Relaxed surfaces of MgCsAs (P4/nmm)

Miller indices refer to the conventional cell with roughly a = 4.6 Å, c = 8.2 Å. A slab's termination, or an adsorbate's site, needn't be the most stable one. Unless it was free, the lattice is the bulk crystal's, which may come from another functional.

A (001) slab (4 As, 4 Cs and 4 Mg atoms), relaxed in r2SCAN+rVV10:
12
Lattice="4.5474 0 0 0 4.5474 0 0 0 30.6456" pbc="T T F"
Cs 3.411 3.411 7.874
As 1.137 1.137 9.549
Mg 3.411 1.137 11.011
Mg 1.137 3.411 11.011
As 3.411 3.411 12.477
Cs 1.137 1.137 14.12
Cs 3.411 3.411 16.525
As 1.137 1.137 18.169
Mg 3.411 1.137 19.635
Mg 1.137 3.411 19.635
As 3.411 3.411 21.096
Cs 1.137 1.137 22.772

A (001) slab (6 As, 6 Cs and 6 Mg atoms), relaxed in r2SCAN+rVV10 with the first 6 atoms held:
18
Lattice="4.5474 0 0 0 4.5474 0 0 0 38.9199" pbc="T T F"
Cs 3.411 3.411 16.464
As 1.137 1.137 18.025
Mg 3.411 1.137 19.46
Mg 1.137 3.411 19.46
As 3.411 3.411 20.895
Cs 1.137 1.137 22.456
Cs 3.411 3.411 7.772
As 1.137 1.137 9.451
Mg 3.411 1.137 10.915
Mg 1.137 3.411 10.915
As 3.411 3.411 12.383
Cs 1.137 1.137 14.026
Cs 3.411 3.411 24.894
As 1.137 1.137 26.537
Mg 3.411 1.137 28.005
Mg 1.137 3.411 28.005
As 3.411 3.411 29.469
Cs 1.137 1.137 31.148
